Relaxed structures: P42/mnm SnO2(100) on Pmn21 Cu2CdSiS4(110)

4 cells of SnO2(100) on 1 of Cu2CdSiS4(110), with [001] along [001]; the film is strained by +4.5% and −2.9% in the plane and −1.4% along its normal. The learned potential PET-MAD placed the film on the substrate, for up to three pairs of terminations. DFT then relaxed up to 6 Å on each side of the interface, with the rest of the substrate held and the rest of the film rigid, and the same atoms of each slab alone.

The interface (10 Cd, 20 Cu, 64 O, 40 S, 10 Si and 32 Sn atoms), relaxed in r2SCAN+rVV10:
176
Lattice="6.2235 0 0 0 9.9296 0 0 0 57.6" pbc="T T F"
S 3.618 6.314 6.86
S 0.896 8.89 7.353
Cd 5.972 6.706 7.492
Cu 3 8.234 7.819
S 3.854 3.045 7.971
Si 3.15 4.959 8.453
S 0.994 4.838 8.571
Cu 5.929 3.002 8.66
S 4.173 9.624 9.085
Si 0.084 9.465 9.233
S 0.939 1.444 9.624
Cu 3.241 1.719 9.694
S 3.93 5.658 10.358
Cu 6.219 5.879 10.368
Cd 3.143 8.039 10.832
S 0.591 8.066 10.797
Cd 0.011 2.332 11.823
S 3.712 2.282 11.848
Cu 3.109 4.461 12.15
S 0.84 4.693 12.204
Cu 6.221 8.81 12.877
S 3.952 8.902 13.098
Si 3.154 0.931 13.412
S 1.022 0.811 13.554
S 4.133 5.447 13.943
Si 0.042 5.327 14.084
S 0.84 7.286 14.399
Cu 3.109 7.378 14.619
S 3.952 1.565 15.292
Cu 6.221 1.798 15.346
Cd 3.13 3.945 15.717
S 0.595 3.991 15.663
Cd 0.018 8.098 16.676
S 3.707 8.053 16.73
Cu 3.109 0.317 17.047
S 0.84 0.549 17.101
Cu 6.221 4.666 17.774
S 3.952 4.758 17.994
Si 3.154 6.716 18.309
S 1.022 6.597 18.45
S 4.133 1.303 18.839
Si 0.042 1.183 18.98
S 0.84 3.142 19.295
Cu 3.109 3.233 19.515
S 3.952 7.35 20.189
Cu 6.221 7.583 20.242
Cd 3.13 9.73 20.614
S 0.595 9.776 20.559
S 3.707 3.908 21.626
Cd 0.018 3.954 21.572
Cu 3.109 6.102 21.943
S 0.84 6.334 21.997
Cu 6.221 0.522 22.67
S 3.952 0.613 22.891
Si 3.154 2.572 23.205
S 1.022 2.452 23.347
S 4.133 7.088 23.736
Si 0.042 6.968 23.877
S 0.84 8.927 24.192
Cu 3.109 9.019 24.412
S 3.952 3.206 25.085
Cu 6.221 3.439 25.139
Cd 3.078 5.546 25.415
S 0.574 5.645 25.464
S 3.714 9.75 26.483
Cd 0.039 9.759 26.502
S 0.835 2.226 26.934
Cu 3.124 2.045 26.951
Cu 0.038 6.412 27.577
S 3.982 6.369 27.619
Si 3.209 8.324 28.007
S 1.077 8.322 28.343
Cu 2.923 4.743 28.731
S 4.139 2.898 28.828
Si 0.096 3.016 28.81
S 0.781 4.961 29.152
S 4.16 8.793 29.819
Cu 0.023 9.673 29.902
Cd 3.017 1.041 30.222
S 0.666 1.831 30.498
O 2.846 4.606 32.07
O 6.014 9.432 32.061
O 5.923 4.751 32.164
O 2.86 9.886 32.313
Sn 1.271 4.069 33.151
Sn 4.389 4.092 33.212
Sn 4.43 9.034 33.244
Sn 1.313 9.043 33.294
O 2.868 7.899 34.009
O 2.837 2.978 34.083
O 5.952 2.961 34.066
O 5.97 7.975 34.16
O 4.429 0.585 34.632
O 1.296 5.548 34.601
O 4.399 5.556 34.626
O 1.281 0.592 34.654
Sn 2.854 1.556 35.564
Sn 5.962 1.566 35.589
Sn 2.846 6.488 35.569
Sn 5.964 6.491 35.578
O 1.3 2.486 36.523
O 4.402 2.489 36.519
O 1.304 7.448 36.503
O 4.397 7.444 36.508
O 2.849 4.943 36.941
O 5.963 4.942 36.939
O 2.852 9.913 36.929
O 5.962 9.919 36.947
Sn 1.295 4.033 37.911
Sn 4.406 4.033 37.911
Sn 1.295 8.998 37.911
Sn 4.406 8.998 37.911
O 2.85 3.134 38.892
O 5.961 3.134 38.892
O 2.85 8.099 38.892
O 5.961 8.099 38.892
O 1.295 0.652 39.271
O 4.406 0.652 39.271
O 1.295 5.617 39.271
O 4.406 5.617 39.271
Sn 2.851 1.55 40.253
Sn 5.962 1.55 40.253
Sn 2.851 6.515 40.253
Sn 5.962 6.515 40.253
O 1.295 2.45 41.232
O 4.407 2.45 41.232
O 1.295 7.415 41.232
O 4.407 7.415 41.232
O 2.851 4.931 41.614
O 5.962 4.931 41.614
O 2.851 9.896 41.614
O 5.962 9.896 41.614
Sn 1.295 4.033 42.595
Sn 4.406 4.033 42.595
Sn 1.295 8.998 42.595
Sn 4.406 8.998 42.595
O 2.85 3.134 43.576
O 5.961 3.134 43.576
O 2.85 8.099 43.576
O 5.961 8.099 43.576
O 1.295 0.652 43.954
O 4.406 0.652 43.954
O 1.295 5.617 43.954
O 4.406 5.617 43.954
Sn 2.851 1.55 44.936
Sn 5.962 1.55 44.936
Sn 2.851 6.515 44.936
Sn 5.962 6.515 44.936
O 1.295 2.461 45.902
O 4.407 2.461 45.902
O 1.295 7.425 45.902
O 4.407 7.425 45.902
O 2.85 4.954 46.315
O 5.962 4.954 46.315
O 2.85 9.919 46.315
O 5.962 9.919 46.315
Sn 1.294 4.028 47.274
Sn 4.406 4.028 47.274
Sn 1.294 8.993 47.274
Sn 4.406 8.993 47.274
O 2.85 3.08 48.218
O 5.962 3.08 48.218
O 2.85 8.044 48.218
O 5.962 8.044 48.218
O 1.296 0.508 48.737
O 4.408 0.508 48.737
O 1.296 5.473 48.737
O 4.408 5.473 48.737
Sn 2.85 1.602 49.632
Sn 5.962 1.602 49.632
Sn 2.85 6.567 49.632
Sn 5.962 6.567 49.632
O 1.295 2.166 50.713
O 4.407 2.166 50.713
O 1.295 7.131 50.713
O 4.407 7.131 50.713

The strained slab of P42/mnm SnO2(100) alone (64 O and 32 Sn atoms), relaxed in r2SCAN+rVV10:
96
Lattice="6.2235 0 0 0 9.9296 0 0 0 32" pbc="T T F"
O 2.848 4.685 6.723
O 5.96 4.685 6.722
O 2.848 9.65 6.722
O 5.96 9.65 6.722
Sn 1.292 4.113 7.799
Sn 4.404 4.113 7.799
Sn 1.292 9.078 7.798
Sn 4.404 9.078 7.798
O 2.848 3.005 8.686
O 5.96 3.005 8.686
O 2.848 7.97 8.687
O 5.96 7.97 8.687
O 1.292 0.614 9.216
O 4.404 0.614 9.216
O 1.292 5.579 9.217
O 4.404 5.579 9.217
Sn 2.848 1.571 10.154
Sn 5.96 1.571 10.154
Sn 2.848 6.536 10.154
Sn 5.96 6.536 10.154
O 1.292 2.496 11.112
O 4.404 2.496 11.112
O 1.292 7.461 11.112
O 4.404 7.461 11.112
O 2.848 0.006 11.524
O 5.96 0.006 11.524
O 2.848 4.97 11.524
O 5.96 4.97 11.524
Sn 1.292 4.056 12.488
Sn 4.404 4.056 12.488
Sn 1.292 9.021 12.488
Sn 4.404 9.021 12.488
O 2.847 3.157 13.469
O 5.959 3.157 13.469
O 2.847 8.122 13.469
O 5.959 8.122 13.469
O 1.292 0.676 13.848
O 4.404 0.676 13.848
O 1.292 5.64 13.848
O 4.404 5.64 13.848
Sn 2.848 1.573 14.829
Sn 5.96 1.573 14.829
Sn 2.848 6.538 14.829
Sn 5.96 6.538 14.829
O 1.293 2.473 15.809
O 4.405 2.473 15.809
O 1.293 7.438 15.809
O 4.405 7.438 15.809
O 2.848 4.954 16.191
O 5.96 4.954 16.191
O 2.848 9.919 16.191
O 5.96 9.919 16.191
Sn 1.292 4.056 17.172
Sn 4.404 4.056 17.172
Sn 1.292 9.021 17.172
Sn 4.404 9.021 17.172
O 2.847 3.157 18.153
O 5.959 3.157 18.153
O 2.847 8.122 18.153
O 5.959 8.122 18.153
O 1.292 0.676 18.531
O 4.404 0.676 18.531
O 1.292 5.64 18.531
O 4.404 5.64 18.531
Sn 2.848 1.573 19.513
Sn 5.96 1.573 19.513
Sn 2.848 6.538 19.513
Sn 5.96 6.538 19.513
O 1.293 2.484 20.479
O 4.404 2.484 20.479
O 1.293 7.448 20.479
O 4.404 7.448 20.479
O 2.848 0.012 20.892
O 5.96 0.012 20.892
O 2.848 4.977 20.892
O 5.96 4.977 20.892
Sn 1.292 4.051 21.851
Sn 4.404 4.051 21.851
Sn 1.292 9.016 21.851
Sn 4.404 9.016 21.851
O 2.847 3.103 22.795
O 5.959 3.103 22.795
O 2.847 8.068 22.795
O 5.959 8.068 22.795
O 1.294 0.531 23.314
O 4.405 0.531 23.314
O 1.294 5.496 23.314
O 4.405 5.496 23.314
Sn 2.848 1.625 24.209
Sn 5.96 1.625 24.209
Sn 2.848 6.59 24.209
Sn 5.96 6.59 24.209
O 1.292 2.189 25.29
O 4.404 2.189 25.29
O 1.292 7.154 25.29
O 4.404 7.154 25.29
